Relaxed structures from a DFT study of the Σ3 (110) twist grain boundary in fcc Ir

They can include metastable forms and reference structures, such as a clean host or a free molecule. Learned potentials proposed many of the starting structures, and made any amorphous part.

One form of the boundary (Ir112), relaxed in r2SCAN:
112
Lattice="9.4182 0 0.0003 0 6.6597 0.0008 0.0006 -2.23 26.0855" pbc="T T T"
Ir 0.398 2.224 0.648
Ir 5.107 2.218 0.647
Ir 3.524 0.008 0.669
Ir 8.24 -0.006 0.675
Ir 1.947 4.447 0.711
Ir 6.683 4.434 0.72
Ir 1.157 0 2.02
Ir 5.883 -0.02 2.04
Ir 2.749 2.236 2.016
Ir 7.481 2.22 2.001
Ir 4.313 4.442 2.051
Ir 9.027 4.439 2.095
Ir 3.528 0.009 3.323
Ir 5.107 2.207 3.304
Ir 8.205 -0.021 3.418
Ir 0.428 2.238 3.406
Ir 2.026 4.438 3.471
Ir 6.608 4.444 3.468
Ir 1.194 0.018 4.692
Ir 5.831 0.028 4.708
Ir 2.803 2.198 4.697
Ir 7.442 2.2 4.684
Ir 9.022 4.439 4.886
Ir 5.132 3.368 5.606
Ir 3.501 5.505 5.611
Ir 8.207 0.043 6.076
Ir 0.429 2.178 6.071
Ir 4.319 1.107 6.797
Ir 2.735 3.345 6.992
Ir 7.515 3.347 6.98
Ir 1.122 5.523 6.98
Ir 5.904 5.527 6.992
Ir 1.903 1.106 8.223
Ir 6.734 1.108 8.222
Ir 5.138 3.307 8.271
Ir 3.499 5.566 8.271
Ir 0.395 3.337 8.366
Ir 8.242 5.536 8.363
Ir 4.319 1.108 9.595
Ir 9.027 1.108 9.641
Ir 1.174 5.562 9.646
Ir 2.768 3.325 9.672
Ir 7.462 3.311 9.656
Ir 5.866 5.547 9.667
Ir 1.977 1.108 10.973
Ir 6.661 1.104 10.973
Ir 0.399 3.324 11.042
Ir 5.107 3.323 11.022
Ir 3.529 5.549 11.011
Ir 8.236 5.545 11.022
Ir 4.319 1.107 12.344
Ir 9.026 1.102 12.35
Ir 2.754 3.331 12.384
Ir 7.453 3.319 12.391
Ir 5.886 5.542 12.367
Ir 1.18 5.555 12.367
Ir 3.534 -1.109 13.719
Ir 8.24 -1.122 13.719
Ir 1.967 1.114 13.694
Ir 6.666 1.102 13.702
Ir 0.393 3.331 13.736
Ir 5.101 3.326 13.742
Ir 9.021 1.109 15.044
Ir 1.184 -1.112 15.064
Ir 5.891 -1.116 15.075
Ir 4.313 1.11 15.063
Ir 2.759 3.328 15.113
Ir 7.443 3.325 15.112
Ir 3.554 -1.114 16.419
Ir 8.246 -1.129 16.439
Ir 1.958 1.122 16.43
Ir 6.652 1.108 16.414
Ir 0.393 3.325 16.444
Ir 5.101 3.325 16.491
Ir 1.178 -1.103 17.723
Ir 9.025 1.096 17.72
Ir 5.921 -1.133 17.815
Ir 4.282 1.126 17.815
Ir 2.686 3.324 17.864
Ir 7.517 3.327 17.862
Ir 3.516 -1.094 19.094
Ir 8.297 -1.09 19.106
Ir 1.904 1.086 19.106
Ir 6.685 1.088 19.094
Ir 5.101 3.326 19.289
Ir 8.99 2.255 20.015
Ir 1.213 4.39 20.01
Ir 5.919 -1.072 20.475
Ir 4.288 1.065 20.48
Ir 0.398 -0.006 21.2
Ir 1.978 2.233 21.402
Ir 6.617 2.235 21.389
Ir 3.589 4.405 21.378
Ir 8.226 4.414 21.394
Ir 2.812 -0.011 22.618
Ir 7.394 -0.005 22.615
Ir 8.991 2.195 22.68
Ir 1.214 4.454 22.667
Ir 4.313 2.226 22.782
Ir 5.891 4.423 22.763
Ir 0.393 -0.006 23.99
Ir 5.107 -0.009 24.035
Ir 3.537 4.452 24.046
Ir 1.938 2.213 24.085
Ir 6.671 2.197 24.069
Ir 8.263 4.433 24.066
Ir 2.736 -0.001 25.365
Ir 7.473 -0.014 25.374
Ir 4.313 2.215 25.438
Ir 9.022 2.209 25.437
Ir 1.179 4.439 25.411
Ir 5.896 4.425 25.417

One form of the boundary (Ir56), relaxed in r2SCAN:
{"group": "P-1", "cell": {"a": 4.709, "b": 6.66, "c": 26.176, "alpha": 94.88, "beta": 90.0, "gamma": 90.0}, "sites": [["Ir", "2i", 0.0831, 0.1757, 0.0266], ["Ir", "2i", 0.0831, 0.2102, 0.1307], ["Ir", "2i", 0.0832, 0.8068, 0.4202], ["Ir", "2i", 0.0833, 0.7715, 0.3127], ["Ir", "2i", 0.0837, 0.8414, 0.5248], ["Ir", "2i", 0.0851, 0.1409, 0.9232], ["Ir", "2i", 0.0867, 0.8794, 0.6297], ["Ir", "2i", 0.0873, 0.1085, 0.8203], ["Ir", "2i", 0.089, 0.9055, 0.7326], ["Ir", "2i", 0.2451, 0.417, 0.7673], ["Ir", "2i", 0.2467, 0.4595, 0.8698], ["Ir", "2i", 0.2468, 0.5618, 0.6798], ["Ir", "2i", 0.2479, 0.5254, 0.5776], ["Ir", "2i", 0.2499, 0.4915, 0.9743], ["Ir", "2i", 0.2501, 0.4919, 0.4743], ["Ir", "2i", 0.2521, 0.5258, 0.0776], ["Ir", "2i", 0.2532, 0.5622, 0.1798], ["Ir", "2i", 0.2533, 0.46, 0.3698], ["Ir", "2i", 0.2549, 0.4174, 0.2673], ["Ir", "2i", 0.411, 0.9059, 0.2327], ["Ir", "2i", 0.4127, 0.109, 0.3204], ["Ir", "2i", 0.4133, 0.8799, 0.1297], ["Ir", "2i", 0.4149, 0.1413, 0.4232], ["Ir", "2i", 0.4163, 0.8419, 0.0248], ["Ir", "2i", 0.4167, 0.7711, 0.8127], ["Ir", "2i", 0.4168, 0.8063, 0.9202], ["Ir", "2i", 0.4169, 0.2098, 0.6307], ["Ir", "2i", 0.4169, 0.1752, 0.5266]]}
